Relaxed point defects in In8SbAs7 (F-43m)

Each is one defect in a periodic cell, named by the atoms that it adds and removes. Nearby atoms may have rearranged, and its site needn't be the most stable one. Unless it was free, the lattice is the bulk crystal's, which may come from another functional.

V in place of one In atom (As28In31Sb4V, charge +2), relaxed in HSE06:
64
Lattice="0 12.2778 0 -12.2778 0 0 0 0 12.2778" pbc="T T T"
As -6.132 -0.001 0.006
As -3.086 3.056 0.011
Sb -6.167 6.113 -0.001
As -0.002 6.147 0.006
As -9.223 9.193 0.011
Sb -12.093 0.187 0.14
As -9.392 2.888 0.125
In -4.612 1.524 1.54
In -1.545 4.612 1.484
In -10.755 7.667 1.54
In -7.667 10.734 1.484
In -7.751 4.529 1.611
In -4.548 7.73 1.569
In -1.546 10.732 1.594
V -10.649 1.63 1.676
As -9.328 0.08 2.941
As -12.199 2.952 2.942
As -3.073 0.003 3.064
As -6.134 3.065 3.061
As -9.215 6.145 3.062
As -3.063 6.123 3.064
As -12.275 9.206 3.064
As -6.156 9.215 3.064
In -7.753 1.622 4.524
In -10.658 4.528 4.524
In -1.541 1.499 4.612
In -4.61 4.61 4.605
In -7.668 7.668 4.606
In -1.598 7.73 4.551
In -10.78 10.738 4.612
In -4.55 10.682 4.551
Sb -6.165 0.002 6.105
As -9.219 3.06 6.147
As -3.061 3.069 6.125
As -6.141 6.136 6.137
Sb -0.001 6.115 6.106
As -9.21 9.217 6.125
As -3.075 9.204 6.148
As -0.004 12.275 6.144
In -10.753 1.526 7.662
In -4.559 1.585 7.721
In -7.671 4.608 7.664
In -1.589 4.562 7.722
In -10.694 7.72 7.721
In -4.612 7.667 7.668
In -7.716 10.69 7.722
In -1.537 10.741 7.668
As -9.22 0.009 9.2
As -12.27 3.058 9.2
As -6.166 3.064 9.222
As -9.215 6.113 9.222
As -3.07 6.147 9.208
As -6.132 9.21 9.208
As -0.005 9.229 9.229
As -3.05 12.273 9.229
In -7.667 1.485 10.744
In -1.577 1.621 10.702
In -10.795 4.612 10.742
In -4.556 4.557 10.677
In -7.722 7.723 10.676
In -1.535 7.674 10.742
In -10.658 10.702 10.702
In -4.604 10.743 10.742
As -3.037 9.241 12.276

V in place of one In atom (As28In31Sb4V, charge +1, atomic moments summing to 1.1 μB), relaxed in HSE06:
64
Lattice="0 12.2778 0 -12.2778 0 0 0 0 12.2778" pbc="T T T"
As -6.142 0.001 -0.001
As -3.081 3.056 0.007
Sb -6.164 6.118 0.012
As -9.22 9.197 0.006
Sb -12.131 0.155 0.096
As -9.349 2.919 0.078
In -4.616 1.526 1.537
In -1.536 4.606 1.495
In -10.753 7.666 1.537
In -7.676 10.742 1.5
In -7.764 4.515 1.589
In -4.547 7.727 1.571
In -1.54 10.738 1.573
V -10.655 1.634 1.681
As -9.291 0.061 2.983
As -12.237 2.98 2.989
As -3.071 0.003 3.059
As -6.144 3.063 3.064
As -9.215 6.136 3.062
As -3.065 6.121 3.067
As -12.275 9.21 3.062
As -6.151 9.212 3.065
In -7.754 1.601 4.531
In -10.677 4.522 4.527
In -1.592 7.729 4.546
In -4.549 10.687 4.548
In -1.541 1.51 4.61
In -4.618 4.605 4.602
In -7.673 7.663 4.599
In -10.76 10.744 4.602
Sb -6.151 0.006 6.115
As -9.214 3.066 6.15
As -3.068 3.07 6.125
Sb -12.274 6.127 6.114
As -6.143 6.137 6.137
As -9.209 9.211 6.123
As -3.075 9.203 6.144
As -0.002 12.273 6.142
In -10.75 1.528 7.666
In -4.556 1.59 7.726
In -7.669 4.608 7.671
In -1.589 4.562 7.716
In -10.689 7.725 7.728
In -4.613 7.666 7.67
In -7.716 10.688 7.714
In -1.536 10.744 7.666
As -9.211 0 9.193
As -12.276 3.068 9.197
As -6.156 3.065 9.223
As -9.214 6.118 9.221
As -3.073 6.144 9.209
As -6.136 9.206 9.209
As -0.005 9.226 9.226
As -3.056 12.276 9.223
In -7.684 1.507 10.745
In -1.568 1.602 10.705
In -10.769 4.594 10.75
In -4.556 4.558 10.691
In -7.724 7.721 10.688
In -1.536 7.673 10.743
In -10.673 10.711 10.706
In -4.608 10.746 10.742
As -12.276 6.142 12.275
As -3.046 9.237 12.276

V in place of one In atom (As28In31Sb4V, atomic moments summing to 1.9 μB), relaxed in HSE06:
64
Lattice="0 12.2778 0 -12.2778 0 0 0 0 12.2778" pbc="T T T"
As -3.075 3.062 0.003
Sb -6.153 6.127 0.008
As -9.217 9.203 0.004
Sb -12.178 0.1 0.067
As -9.315 2.964 0.071
In -4.613 1.528 1.535
In -1.525 4.593 1.521
In -10.751 7.666 1.535
In -7.685 10.755 1.52
In -7.765 4.515 1.559
In -4.551 7.729 1.581
In -1.551 10.729 1.554
V -10.684 1.594 1.663
As -9.271 0.039 3.006
As -12.24 3.007 3.007
As -3.065 0.003 3.06
As -6.144 3.071 3.061
As -9.208 6.136 3.063
As -3.065 6.127 3.065
As -12.276 9.215 3.06
As -6.153 9.215 3.066
In -7.75 1.585 4.524
In -10.693 4.529 4.525
In -1.585 7.731 4.542
In -4.548 10.693 4.543
In -1.529 1.535 4.596
In -4.613 4.603 4.599
In -7.675 7.666 4.601
In -10.744 10.75 4.596
Sb -6.144 0.009 6.122
As -0.002 -0.001 6.134
As -9.213 3.066 6.14
As -3.071 3.068 6.131
Sb -12.27 6.135 6.123
As -6.141 6.136 6.137
As -9.211 9.209 6.131
As -3.071 9.207 6.141
In -10.75 1.529 7.667
In -4.556 1.589 7.733
In -7.674 4.605 7.668
In -1.583 4.558 7.716
In -10.69 7.723 7.733
In -4.61 7.67 7.668
In -7.721 10.696 7.716
In -1.531 10.748 7.664
As -9.21 0.003 9.203
As -12.276 3.069 9.203
As -6.161 3.063 9.221
As -9.216 6.118 9.221
As -3.071 6.142 9.207
As -6.138 9.208 9.207
As -0.005 9.22 9.219
As -3.059 12.274 9.219
In -1.564 1.584 10.71
In -4.557 4.551 10.689
In -7.728 7.721 10.689
In -1.533 7.67 10.745
In -10.694 10.714 10.71
In -4.609 10.746 10.745
In -7.701 1.532 10.767
In -10.747 4.579 10.766
As -6.143 0 12.275
As -0.002 6.135 12.275
As -3.058 9.221 12.274

V in place of one In atom (As28In31Sb4V, charge -2, atomic moments summing to 1.9 μB), relaxed in HSE06:
64
Lattice="0 12.2778 0 -12.2778 0 0 0 0 12.2778" pbc="T T T"
As -3.07 3.053 0.005
Sb -6.146 6.133 0.013
As -0.003 6.122 0.001
As -9.226 9.209 0.005
As -6.157 12.276 0.001
Sb -12.149 0.13 0.127
In -4.624 1.521 1.539
In -10.758 7.655 1.539
In -1.542 10.738 1.547
V -10.567 1.712 1.614
In -7.763 4.516 1.555
In -1.504 4.564 1.556
In -4.541 7.739 1.571
In -7.716 10.776 1.556
As -9.32 0.026 3.021
As -12.253 2.959 3.021
As -3.061 0.003 3.058
As -6.161 3.06 3.064
As -9.219 6.118 3.064
As -3.074 6.124 3.062
As -12.276 9.218 3.057
As -6.156 9.205 3.062
In -7.77 1.541 4.517
In -10.738 4.509 4.517
In -1.58 7.726 4.535
In -4.553 10.699 4.536
In -1.537 1.542 4.607
In -4.628 4.593 4.599
In -7.686 7.651 4.6
In -10.738 10.742 4.607
As -9.221 3.058 6.134
As -3.077 3.077 6.129
As -6.141 6.137 6.13
Sb -0.004 6.131 6.141
As -9.203 9.202 6.128
As -3.074 9.205 6.14
Sb -6.148 12.276 6.142
As -0.004 12.275 6.132
In -10.758 1.521 7.676
In -4.542 1.593 7.719
In -1.6 4.54 7.733
In -7.676 4.602 7.657
In -10.686 7.737 7.719
In -4.616 7.663 7.672
In -7.739 10.679 7.733
In -1.527 10.751 7.671
As -6.139 3.069 9.2
As -0.004 3.065 9.209
As -9.211 6.14 9.2
As -3.07 6.146 9.208
As -6.134 9.209 9.208
As -0.006 9.21 9.224
As -9.214 12.275 9.209
As -3.069 12.272 9.224
In -7.676 1.534 10.735
In -1.539 1.545 10.734
In -10.745 4.603 10.735
In -4.549 4.551 10.695
In -7.728 7.729 10.695
In -10.734 10.74 10.734
In -1.537 7.659 10.761
In -4.62 10.742 10.761
As -9.223 3.057 12.216
As -3.05 9.229 12.273

V in place of one In atom (As28In31Sb4V, charge -1, atomic moments summing to 2.5 μB), loosely relaxed in HSE06:
64
Lattice="0 12.2778 0 -12.2778 0 0 0 0 12.2778" pbc="T T T"
As -3.069 3.056 0.003
Sb -6.138 6.141 0.002
As -0.01 6.123 0.003
As -9.223 9.209 0.003
As -6.156 12.27 0.003
Sb -12.144 0.135 0.119
In -4.618 1.527 1.534
In -7.751 4.528 1.544
In -10.753 7.661 1.533
In -1.533 10.746 1.534
V -10.582 1.697 1.633
In -1.507 4.561 1.555
In -4.545 7.734 1.581
In -7.718 10.772 1.554
As -9.322 0.027 3.019
As -12.252 2.957 3.019
As -3.065 0 3.06
As -6.16 3.061 3.068
As -9.218 6.119 3.068
As -3.068 6.122 3.062
As -6.157 9.21 3.061
As -0.002 9.214 3.06
In -7.774 1.544 4.516
In -10.734 4.505 4.516
In -1.586 7.726 4.539
In -4.554 10.694 4.538
In -1.537 1.546 4.606
In -4.62 4.6 4.597
In -7.679 7.659 4.597
In -10.734 10.742 4.606
Sb -6.142 0.006 6.129
As -9.216 3.062 6.133
As -3.084 3.073 6.139
Sb -12.273 6.137 6.128
As -6.145 6.134 6.137
As -9.206 9.195 6.139
As -3.072 9.208 6.14
As -0.009 12.27 6.137
In -10.753 1.526 7.668
In -4.551 1.588 7.731
In -7.68 4.599 7.663
In -1.586 4.554 7.718
In -10.691 7.728 7.73
In -4.609 7.67 7.666
In -7.725 10.693 7.718
In -1.532 10.747 7.674
As -6.146 3.069 9.205
As -0.01 3.06 9.209
As -9.21 6.133 9.205
As -3.073 6.141 9.21
As -6.138 9.206 9.209
As -0.005 9.214 9.223
As -9.219 12.269 9.208
As -3.065 12.273 9.222
In -7.679 1.535 10.735
In -1.545 1.544 10.737
In -4.552 4.545 10.694
In -10.744 4.6 10.735
In -7.733 7.726 10.695
In -10.735 10.735 10.737
In -1.534 7.667 10.751
In -4.613 10.745 10.751
As -9.243 3.036 12.244
As -3.057 9.223 12.276

Mn in place of one In atom (As28In31MnSb4, charge +4, atomic moments summing to 3.8 μB), relaxed in r2SCAN+rVV10:
64
Lattice="0 12.2778 0 -12.2778 0 0 0 0 12.2778" pbc="T T T"
As -9.324 2.955 0.014
As -3.086 3.049 0.025
Sb -6.167 6.112 0.006
As -0.008 6.121 0.002
As -9.229 9.193 0.025
As -3.033 9.248 0.003
As -6.158 12.271 0.002
Sb -12.118 0.161 0.13
In -4.636 1.522 1.534
In -7.786 4.493 1.541
In -1.516 4.589 1.517
In -10.758 7.645 1.534
In -7.691 10.762 1.516
In -4.502 7.778 1.585
In -1.517 10.764 1.58
Mn -10.592 1.687 1.705
As -0.009 2.96 2.995
As -9.32 12.269 2.995
As -3.073 0.008 3.065
As -6.168 3.058 3.054
As -9.221 6.111 3.053
As -3.089 6.091 3.065
As -12.272 9.207 3.065
As -6.189 9.191 3.066
In -7.795 1.581 4.478
In -10.697 4.484 4.478
In -1.602 7.755 4.506
In -4.524 10.678 4.507
In -1.534 1.539 4.62
In -4.648 4.59 4.602
In -7.689 7.631 4.602
In -10.74 10.745 4.621
Sb -6.16 0.003 6.113
As -9.221 3.058 6.147
As -3.087 3.07 6.13
Sb -12.276 6.119 6.113
As -6.149 6.13 6.137
As -9.208 9.192 6.13
As -0.013 12.266 6.137
As -3.078 9.201 6.155
In -10.751 1.528 7.664
In -4.523 1.59 7.738
In -7.669 4.609 7.656
In -1.592 4.557 7.719
In -4.619 7.659 7.662
In -10.689 7.756 7.738
In -7.722 10.688 7.72
In -1.523 10.755 7.671
As -9.202 0.01 9.2
As -12.269 3.077 9.2
As -6.164 3.062 9.219
As -9.216 6.115 9.218
As -3.066 6.158 9.209
As -6.121 9.212 9.208
As -0.01 9.233 9.249
As -3.045 12.269 9.249
In -1.549 1.621 10.707
In -4.506 4.546 10.669
In -7.733 7.773 10.669
In -10.658 10.729 10.706
In -7.68 1.543 10.761
In -10.736 4.599 10.761
In -1.52 7.669 10.762
In -4.61 10.76 10.76

Mn in place of one In atom (As28In31MnSb4, charge +2, atomic moments summing to 3.8 μB), relaxed in r2SCAN+rVV10:
64
Lattice="0 12.2778 0 -12.2778 0 0 0 0 12.2778" pbc="T T T"
As -6.155 0 -0.001
As -9.326 2.953 0.043
As -3.081 3.055 0.011
Sb -6.158 6.12 0.011
As -0.001 6.124 -0.001
As -9.225 9.198 0.01
As -3.043 9.236 0
Sb -12.138 0.14 0.114
In -4.621 1.52 1.536
In -7.781 4.498 1.541
In -1.518 4.59 1.519
In -10.758 7.657 1.537
In -7.69 10.761 1.518
In -4.524 7.755 1.581
In -1.531 10.748 1.571
Mn -10.626 1.655 1.703
As -9.304 0.007 3.004
As -12.273 2.975 3.005
As -6.158 3.064 3.049
As -3.067 0.003 3.061
As -9.215 6.12 3.05
As -3.079 6.108 3.065
As -6.171 9.201 3.065
As 0.001 9.211 3.062
In -7.775 1.591 4.496
In -10.687 4.504 4.497
In -1.592 7.741 4.528
In -4.537 10.687 4.527
In -1.535 1.534 4.612
In -4.633 4.596 4.599
In -7.683 7.646 4.599
In -10.744 10.744 4.611
Sb -6.156 0.004 6.112
As -9.22 3.058 6.141
As -3.082 3.069 6.128
Sb -12.275 6.123 6.112
As -6.146 6.132 6.135
As -9.21 9.197 6.128
As -3.077 9.203 6.144
As -0.01 12.268 6.133
In -10.755 1.523 7.665
In -4.541 1.6 7.738
In -7.671 4.608 7.662
In -1.591 4.556 7.719
In -10.679 7.738 7.738
In -4.614 7.665 7.664
In -7.723 10.688 7.719
In -1.527 10.752 7.668
As -9.204 0.01 9.201
As -12.269 3.075 9.201
As -6.161 3.064 9.216
As -9.215 6.118 9.217
As -3.068 6.15 9.208
As -6.129 9.211 9.208
As -0.01 9.225 9.233
As -3.054 12.269 9.233
In -1.552 1.611 10.707
In -4.535 4.555 10.681
In -7.723 7.744 10.681
In -10.668 10.727 10.706
In -7.692 1.549 10.766
In -10.73 4.587 10.766
In -1.525 7.668 10.758
In -4.611 10.754 10.758

Mn in place of one In atom (As28In31MnSb4, atomic moments summing to 3.8 μB), loosely relaxed in r2SCAN+rVV10:
64
Lattice="0 12.2778 0 -12.2778 0 0 0 0 12.2778" pbc="T T T"
As -3.091 3.077 0.008
Sb -6.149 6.13 0.003
As -9.201 9.188 0.007
Sb -12.14 0.139 0.112
As -9.346 2.934 0.069
In -4.616 1.52 1.53
In -7.777 4.502 1.538
In -1.539 4.611 1.534
In -10.759 7.663 1.529
In -7.668 10.74 1.534
In -4.537 7.741 1.579
In -1.54 10.74 1.569
Mn -10.644 1.635 1.727
As -0.003 2.985 2.968
As -9.294 12.276 2.969
As -3.072 0.005 3.067
As -6.154 3.063 3.051
As -9.216 6.125 3.051
As -3.079 6.135 3.074
As -12.275 9.207 3.067
As -6.144 9.201 3.073
In -7.77 1.569 4.493
In -10.709 4.508 4.492
In -1.597 7.739 4.547
In -4.539 10.682 4.548
In -1.535 1.546 4.596
In -4.626 4.602 4.596
In -7.676 7.654 4.595
In -10.732 10.743 4.595
Sb -6.145 0.007 6.118
As -9.227 3.052 6.117
As -3.083 3.07 6.132
Sb -12.271 6.134 6.118
As -6.146 6.133 6.136
As -9.208 9.197 6.132
As -0.002 12.276 6.122
As -3.068 9.21 6.161
In -7.683 4.597 7.649
In -10.757 1.523 7.662
In -4.546 1.597 7.746
In -1.593 4.558 7.716
In -10.683 7.734 7.745
In -4.611 7.667 7.668
In -7.72 10.686 7.717
In -1.52 10.759 7.67
As -9.202 0.008 9.196
As -3.038 0.002 9.239
As -12.271 3.078 9.196
As -6.172 3.062 9.212
As -9.218 6.109 9.212
As -3.07 6.148 9.207
As -6.13 9.208 9.207
As 0 9.241 9.239
In -1.55 1.622 10.732
In -4.561 4.553 10.673
In -7.726 7.718 10.673
In -1.527 7.673 10.746
In -10.657 10.729 10.732
In -4.606 10.752 10.747
In -7.705 1.548 10.775
In -10.732 4.575 10.775
As -0.007 6.131 12.273
As -3.043 9.236 12.269
As -6.149 12.272 12.272

Mn in place of one In atom (As28In31MnSb4, charge -2, atomic moments summing to 3.8 μB), loosely relaxed in r2SCAN+rVV10:
64
Lattice="0 12.2778 0 -12.2778 0 0 0 0 12.2778" pbc="T T T"
Sb -0.006 12.271 0.004
In -4.599 1.531 1.531
In -1.524 4.619 1.527
In -10.745 7.677 1.531
In -7.658 10.752 1.527
In -10.682 1.595 1.583
In -7.724 4.553 1.581
In -4.545 7.732 1.584
In -1.604 10.672 1.594
As -6.124 3.084 3.061
As -0.011 3.062 3.072
As -3.075 6.13 3.08
As -9.193 6.153 3.062
As -6.147 9.202 3.081
As -0.001 9.205 3.073
As -9.215 12.266 3.072
As -3.072 12.275 3.073
In -7.722 1.598 4.534
In -10.679 4.554 4.535
In -1.543 1.522 4.615
In -4.639 4.633 4.642
In -7.644 7.638 4.642
In -1.62 7.758 4.576
In -10.755 10.735 4.615
In -4.519 10.657 4.576
As -9.202 3.075 6.142
As -3.063 3.083 6.129
Sb -0.002 6.135 6.136
As -9.194 9.215 6.129
Sb -6.142 12.275 6.136
As -0.005 12.272 6.137
As -6.05 6.226 6.204
As -3.147 9.13 6.222
In -7.63 4.648 7.627
In -1.559 10.719 7.638
In -10.748 1.529 7.661
In -4.542 1.596 7.724
In -10.681 7.736 7.724
Mn -4.599 7.676 7.658
In -1.617 4.575 7.754
In -7.701 10.66 7.754
As -3.134 6.227 9.114
As -6.049 9.142 9.113
As -9.197 0.009 9.196
As -12.268 3.08 9.195
As -6.143 3.081 9.205
As -9.196 6.134 9.205
As -0.015 9.204 9.212
As -3.074 12.262 9.212
In -4.504 4.586 10.639
In -7.689 7.772 10.639
In -7.665 1.531 10.743
In -1.585 1.594 10.676
In -10.746 4.612 10.742
In -1.567 7.634 10.715
In -10.683 10.692 10.677
In -4.644 10.709 10.715
As -6.126 0.003 12.267
As -9.202 3.075 12.263
As -3.068 3.078 12.276
Sb -6.135 6.14 12.255
As -12.274 6.15 12.267
As -9.198 9.208 12.276
As -3.068 9.209 12.254

Mn in place of one In atom (As28In31MnSb4, charge -1, atomic moments summing to 4.4 μB), loosely relaxed in r2SCAN+rVV10:
64
Lattice="0 12.2778 0 -12.2778 0 0 0 0 12.2778" pbc="T T T"
As -3.065 3.072 0.005
As -9.204 9.212 0.005
In -4.601 1.529 1.529
In -1.525 4.617 1.529
In -10.747 7.676 1.53
In -7.661 10.752 1.53
In -10.684 1.594 1.583
In -7.713 4.564 1.566
In -4.547 7.73 1.587
In -1.591 10.686 1.583
As -6.132 3.076 3.062
As -0.005 3.067 3.069
As -9.2 6.144 3.062
As -3.067 6.134 3.074
As -6.144 9.21 3.074
As -0.008 9.2 3.079
As -9.211 12.272 3.068
As -3.077 12.269 3.079
In -7.724 1.594 4.541
In -10.683 4.552 4.543
In -1.534 1.528 4.608
In -4.63 4.631 4.624
In -7.646 7.646 4.624
In -1.627 7.756 4.585
In -4.52 10.649 4.585
In -10.749 10.742 4.608
Sb -6.133 0.002 6.129
As -9.204 3.072 6.143
As -3.067 3.078 6.13
Sb -12.274 6.145 6.131
As -9.198 9.211 6.13
As -0.01 12.266 6.143
As -6.069 6.207 6.181
As -3.16 9.116 6.233
In -7.634 4.643 7.624
In -1.569 10.709 7.637
In -10.747 1.53 7.663
In -4.544 1.594 7.728
In -1.603 4.579 7.741
Mn -4.628 7.647 7.687
In -10.682 7.734 7.729
In -7.697 10.673 7.742
As -3.118 6.209 9.132
As -6.066 9.157 9.132
As -9.201 0.006 9.201
As -12.27 3.077 9.202
As -6.137 3.09 9.202
As -9.187 6.14 9.201
As -0.011 9.21 9.206
As -3.067 12.266 9.206
In -7.658 1.542 10.732
In -1.588 1.592 10.678
In -10.734 4.619 10.733
In -4.5 4.579 10.654
In -1.556 7.644 10.713
In -7.697 7.777 10.653
In -10.684 10.689 10.679
In -4.633 10.721 10.713
Sb -6.128 6.15 12.247
As -6.135 0.001 12.269
Sb 0.001 0 12.273
As -9.204 3.072 12.265
As -12.276 6.142 12.269
As -3.071 9.206 12.259

Mn in place of one In atom (As28In31MnSb4, charge +1, atomic moments summing to 3.2 μB), relaxed in r2SCAN+rVV10:
64
Lattice="0 12.2778 0 -12.2778 0 0 0 0 12.2778" pbc="T T T"
As -3.088 3.059 0.022
Sb -6.154 6.123 0.02
As -0.005 6.121 0.006
As -9.22 9.191 0.023
As -3.049 9.229 0.011
As -6.157 12.274 0.007
Sb -12.148 0.131 0.123
As -9.331 2.947 0.061
In -4.624 1.512 1.544
In -7.782 4.497 1.545
In -1.53 4.591 1.53
In -10.767 7.654 1.544
In -7.687 10.748 1.53
In -4.546 7.732 1.58
In -1.544 10.734 1.575
Mn -10.639 1.64 1.705
As -9.308 0.005 3.008
As -12.274 2.971 3.008
As -6.161 3.061 3.059
As -9.217 6.118 3.06
As -3.079 6.118 3.077
As -6.16 9.2 3.077
As -0.005 9.207 3.072
As -3.072 12.273 3.072
In -7.778 1.584 4.504
In -10.695 4.501 4.504
In -1.6 7.726 4.541
In -4.552 10.678 4.541
In -1.543 1.525 4.612
In -4.629 4.593 4.603
In -7.685 7.65 4.604
In -10.753 10.736 4.613
Sb -6.157 0.001 6.127
As -9.226 3.053 6.148
As -3.081 3.065 6.137
As -6.149 6.128 6.143
Sb -0.002 6.121 6.127
As -9.215 9.197 6.138
As -0.012 12.267 6.141
As -3.075 9.202 6.159
In -10.764 1.515 7.674
In -4.553 1.595 7.74
In -1.596 4.546 7.727
In -7.678 4.6 7.67
In -10.685 7.724 7.739
In -4.617 7.661 7.674
In -7.732 10.682 7.726
In -1.531 10.747 7.677
As -9.209 0.007 9.215
As -12.272 3.069 9.216
As -6.162 3.058 9.222
As -9.22 6.116 9.222
As -3.071 6.142 9.217
As -6.137 9.207 9.219
As -0.01 9.221 9.243
As -3.058 12.268 9.243
In -1.562 1.607 10.721
In -4.559 4.548 10.683
In -7.73 7.718 10.684
In -10.672 10.717 10.721
In -7.7 1.546 10.774
In -10.733 4.579 10.774
In -1.535 7.664 10.764
In -4.614 10.744 10.764

Mn in place of one In atom (As28In31MnSb4, charge +3, atomic moments summing to 4.4 μB), relaxed in r2SCAN+rVV10:
64
Lattice="0 12.2778 0 -12.2778 0 0 0 0 12.2778" pbc="T T T"
As -3.074 3.069 0.01
As -9.209 9.202 0.009
In -4.607 1.525 1.525
In -1.524 4.621 1.523
In -10.752 7.671 1.527
In -7.657 10.752 1.523
In -10.666 1.61 1.587
In -7.717 4.557 1.582
In -4.533 7.745 1.588
In -1.589 10.691 1.582
As -3.073 0.003 3.072
As -6.123 3.078 3.071
As -0.018 3.064 3.073
As -3.073 6.127 3.082
As -9.198 6.152 3.07
As -6.15 9.205 3.082
As 0 9.207 3.07
As -9.212 12.259 3.073
In -7.721 1.609 4.526
In -10.668 4.555 4.526
In -1.528 1.524 4.614
In -4.623 4.638 4.637
In -7.64 7.654 4.636
In -1.625 7.793 4.552
In -10.752 10.747 4.613
In -4.484 10.652 4.552
As -3.072 3.074 6.128
Sb -0.014 6.149 6.13
As -9.202 9.205 6.129
Sb -6.127 12.263 6.13
As -0.007 12.268 6.145
As -9.208 3.068 6.153
As -6.078 6.2 6.201
As -3.164 9.113 6.245
In -7.637 4.64 7.632
In -1.555 10.722 7.623
In -10.751 1.526 7.662
In -4.528 1.607 7.731
In -1.609 4.579 7.728
Mn -4.631 7.644 7.693
In -10.67 7.749 7.732
In -7.696 10.668 7.728
As -3.127 6.209 9.142
As -6.066 9.15 9.141
As -9.195 0.001 9.197
As -6.153 3.076 9.208
As 0.001 3.081 9.198
As -9.199 6.125 9.209
As -0.027 9.205 9.205
As -3.071 12.25 9.205
In -4.495 4.57 10.639
In -7.705 7.782 10.639
In -7.66 1.53 10.742
In -1.591 1.609 10.658
In -10.747 4.616 10.741
In -1.548 7.655 10.727
In -10.668 10.686 10.657
In -4.621 10.728 10.727
As -9.204 3.073 12.264
Sb -6.14 6.136 12.256
As -0.005 6.139 12.27
As -3.072 9.204 12.262
As -6.14 12.269 12.269
Sb -0.002 12.275 12.272

Mn in place of one In atom (As28In31MnSb4, atomic moments summing to 3.9 μB), loosely relaxed in HSE06:
64
Lattice="0 12.2778 0 -12.2778 0 0 0 0 12.2778" pbc="T T T"
As -9.314 2.966 0.04
As -3.089 3.077 0.005
Sb -6.148 6.132 0.003
As -9.201 9.191 0.005
Sb -12.174 0.106 0.083
In -4.615 1.522 1.53
In -7.767 4.512 1.536
In -1.543 4.615 1.536
In -10.757 7.664 1.529
In -7.664 10.737 1.536
In -4.546 7.733 1.577
In -1.547 10.731 1.569
Mn -10.642 1.637 1.721
As -0.024 3.01 2.996
As -9.269 12.255 2.996
As -3.07 0.002 3.067
As -6.156 3.062 3.051
As -9.216 6.123 3.051
As -3.081 6.138 3.075
As -12.276 9.209 3.068
As -6.141 9.198 3.075
In -7.759 1.565 4.506
In -10.713 4.52 4.506
In -1.539 1.546 4.601
In -4.626 4.6 4.596
In -7.678 7.654 4.596
In -1.591 7.733 4.55
In -10.733 10.74 4.601
In -4.546 10.688 4.55
Sb -6.144 0.005 6.125
As -9.226 3.052 6.116
As -3.083 3.072 6.134
Sb -12.273 6.135 6.124
As -6.146 6.132 6.136
As -9.207 9.196 6.134
As -0.004 12.276 6.124
As -3.067 9.212 6.154
In -10.755 1.523 7.662
In -4.55 1.595 7.739
In -7.683 4.596 7.651
In -1.589 4.559 7.714
In -10.685 7.729 7.739
In -4.61 7.669 7.667
In -7.72 10.69 7.714
In -1.52 10.759 7.672
As -9.201 0.009 9.198
As -3.047 0.001 9.234
As -12.27 3.078 9.197
As -6.164 3.063 9.207
As -9.216 6.116 9.207
As -3.071 6.147 9.205
As -6.132 9.208 9.206
As 0 9.232 9.234
In -1.554 1.62 10.726
In -4.566 4.557 10.678
In -7.722 7.714 10.677
In -1.529 7.671 10.748
In -10.659 10.726 10.726
In -4.607 10.75 10.748
In -7.697 1.549 10.768
In -10.73 4.583 10.768
As -0.005 6.131 12.272
As -3.051 9.228 12.272
As -6.148 12.274 12.272

Mn in place of one In atom (As28In31MnSb4, charge -1, atomic moments summing to 4.5 μB), loosely relaxed in HSE06:
64
Lattice="0 12.2778 0 -12.2778 0 0 0 0 12.2778" pbc="T T T"
As -9.288 2.992 0.038
As -3.07 3.063 -0.001
Sb -6.146 6.134 0.008
As -9.216 9.208 -0.001
Sb -12.177 0.102 0.07
In -4.613 1.529 1.531
In -7.765 4.514 1.539
In -1.526 4.593 1.544
In -10.749 7.666 1.531
In -1.544 10.735 1.525
In -7.686 10.753 1.544
In -4.549 7.73 1.582
Mn -10.651 1.629 1.692
As -9.239 0.01 3.029
As -12.27 3.04 3.029
As -3.058 0.003 3.055
As -6.153 3.065 3.062
As -9.214 6.126 3.062
As -3.074 6.135 3.069
As -12.275 9.222 3.056
As -6.144 9.205 3.069
In -7.745 1.551 4.53
In -10.728 4.533 4.53
In -1.579 7.734 4.538
In -4.545 10.699 4.538
In -1.523 1.559 4.587
In -4.62 4.601 4.596
In -7.678 7.66 4.595
In -10.719 10.756 4.588
Sb -6.131 0.004 6.14
As -0.001 0 6.123
As -9.216 3.062 6.127
As -3.08 3.069 6.133
Sb -12.275 6.148 6.139
As -6.145 6.134 6.136
As -9.21 9.199 6.134
As -3.07 9.208 6.137
In -10.75 1.529 7.667
In -4.55 1.59 7.738
In -7.682 4.597 7.661
In -1.586 4.552 7.716
In -10.689 7.729 7.738
In -4.609 7.669 7.665
In -7.727 10.694 7.717
In -1.527 10.752 7.66
As -6.16 3.062 9.213
As -0.005 3.065 9.208
As -9.217 6.12 9.213
As -3.076 6.139 9.207
As -6.14 9.203 9.206
As -0.01 9.215 9.214
As -9.214 12.275 9.207
As -3.065 12.269 9.214
In -1.557 1.553 10.72
In -4.561 4.546 10.691
In -7.733 7.719 10.69
In -1.533 7.667 10.745
In -10.726 10.721 10.719
In -4.612 10.746 10.744
In -7.705 1.548 10.767
In -10.731 4.575 10.766
As -0.005 6.13 12.274
As -3.066 9.214 12.27
As -6.149 12.274 12.274
